Relaxed crystal structures

KLaCr2O8 (P21/c), relaxed in HSE06:
{"group": "P2_1/c", "cell": {"a": 8.842, "b": 7.519, "c": 11.058, "beta": 92.6}, "sites": [["K", "4e", 0.0672, 0.1522, 0.3401], ["La", "4e", 0.4412, 0.662, 0.6547], ["Cr", "4e", 0.2206, 0.6646, 0.4111], ["Cr", "4e", 0.3113, 0.1628, 0.6072], ["O", "4e", 0.0902, 0.5305, 0.3694], ["O", "4e", 0.1341, 0.1323, 0.6061], ["O", "4e", 0.1933, 0.7485, 0.0429], ["O", "4e", 0.2434, 0.6825, 0.8079], ["O", "4e", 0.3573, 0.1628, 0.1913], ["O", "4e", 0.3636, 0.1873, 0.47], ["O", "4e", 0.3824, 0.5589, 0.4383], ["O", "4e", 0.4059, 0.5013, 0.1766]]}

KLaMo2O8 (C2/c), relaxed in HSE06:
{"group": "C2/c", "cell": {"a": 11.125, "b": 10.175, "c": 8.949, "beta": 134.18}, "sites": [["K", "4e", 0, 0.1772, 0.25], ["La", "4e", 0, 0.774, 0.25], ["Mo", "8f", 0.1872, 0.4952, 0.2327], ["O", "8f", 0.0273, 0.4003, 0.9634], ["O", "8f", 0.1405, 0.045, 0.7316], ["O", "8f", 0.1909, 0.3887, 0.3826], ["O", "8f", 0.2409, 0.1485, 0.1219]]}

RbLaMo2O8 (P4/nnc), relaxed in HSE06:
{"group": "P4/nnc", "origin": 2, "cell": {"a": 6.439, "c": 9.689}, "sites": [["Rb", "2a", 0.25, 0.25, 0.25], ["La", "2b", 0.25, 0.25, 0.75], ["Mo", "4d", 0.25, 0.75, 0], ["O", "16k", 0.0587, 0.6428, 0.1078]]}

Ca2LaAgF8 (I4/mmm), relaxed in HSE06:
{"group": "I4/mmm", "cell": {"a": 5.615, "c": 11.336}, "sites": [["Ag", "2a", 0, 0, 0], ["Ca", "4d", 0, 0.5, 0.25], ["La", "2b", 0, 0, 0.5], ["F", "16m", 0.2401, 0.2401, 0.3684]]}

NaLaTe2O8 (I-4), relaxed in HSE06:
{"group": "I-4", "cell": {"a": 5.397, "c": 11.621}, "sites": [["Na", "2a", 0, 0, 0], ["La", "2c", 0, 0.5, 0.25], ["Te", "2b", 0, 0, 0.5], ["Te", "2d", 0, 0.5, 0.75], ["O", "8g", 0.1523, 0.2367, 0.414], ["O", "8g", 0.1599, 0.7377, 0.832]]}

CsLaMo2O8 (C2/c), relaxed in HSE06:
{"group": "C2/c", "cell": {"a": 11.036, "b": 10.737, "c": 8.089, "beta": 131.38}, "sites": [["Cs", "4e", 0, 0.1883, 0.25], ["La", "4e", 0, 0.7713, 0.25], ["Mo", "8f", 0.1866, 0.4987, 0.2323], ["O", "8f", 0.0252, 0.3979, 0.9715], ["O", "8f", 0.1445, 0.0698, 0.7115], ["O", "8f", 0.181, 0.4246, 0.4147], ["O", "8f", 0.2373, 0.1509, 0.1382]]}

CsLaW2O8 (C2/c), relaxed in HSE06:
{"group": "C2/c", "cell": {"a": 11.016, "b": 10.896, "c": 7.811, "beta": 130.58}, "sites": [["Cs", "4e", 0, 0.1944, 0.25], ["La", "4e", 0, 0.7742, 0.25], ["W", "8f", 0.1877, 0.4986, 0.7275], ["O", "8f", 0.0227, 0.3971, 0.972], ["O", "8f", 0.1433, 0.0754, 0.7059], ["O", "8f", 0.1823, 0.4339, 0.4266], ["O", "8f", 0.2321, 0.1516, 0.1409]]}

LiLaW2O8 (P-1), relaxed in HSE06:
{"group": "P-1", "cell": {"a": 7.135, "b": 7.41, "c": 7.606, "alpha": 114.27, "beta": 114.87, "gamma": 91.56}, "sites": [["Li", "2i", 0.2382, 0.1689, -0.0262], ["La", "2i", 0.1837, 0.7849, 0.4598], ["W", "2i", 0.2611, 0.7938, 0.0286], ["W", "2i", 0.358, 0.4019, 0.7196], ["O", "2i", 0.049, 0.8048, 0.0962], ["O", "2i", 0.1434, 0.4948, 0.8099], ["O", "2i", 0.1815, 0.1505, 0.5762], ["O", "2i", 0.185, 0.8678, 0.8182], ["O", "2i", 0.2934, 0.4883, 0.5253], ["O", "2i", 0.388, 0.667, 0.2561], ["O", "2i", 0.4508, 0.0249, 0.2495], ["O", "2i", 0.4842, 0.3284, 0.0116]]}

NaLa(SO4)2 (P-1), relaxed in HSE06:
{"group": "P-1", "cell": {"a": 6.451, "b": 6.811, "c": 7.118, "alpha": 86.81, "beta": 88.78, "gamma": 78.02}, "sites": [["Na", "2i", 0.0763, 0.2105, 0.1539], ["La", "2i", 0.3792, 0.2724, 0.6777], ["S", "2i", 0.1203, 0.7028, 0.3385], ["S", "2i", 0.4031, 0.7971, 0.8206], ["O", "2i", 0.0093, 0.6259, 0.1885], ["O", "2i", 0.0388, 0.2361, 0.5135], ["O", "2i", 0.2213, 0.8674, 0.2687], ["O", "2i", 0.2376, 0.9729, 0.8635], ["O", "2i", 0.2994, 0.5445, 0.4114], ["O", "2i", 0.3054, 0.6247, 0.7965], ["O", "2i", 0.4348, 0.2505, 0.0327], ["O", "2i", 0.494, 0.1421, 0.3566]]}

KCa2LaF8 (I4/mmm), relaxed in HSE06:
{"group": "I4/mmm", "cell": {"a": 5.683, "c": 11.359}, "sites": [["K", "2a", 0, 0, 0], ["Ca", "4d", 0, 0.5, 0.25], ["La", "2b", 0, 0, 0.5], ["F", "16m", 0.2365, 0.2365, 0.3677]]}
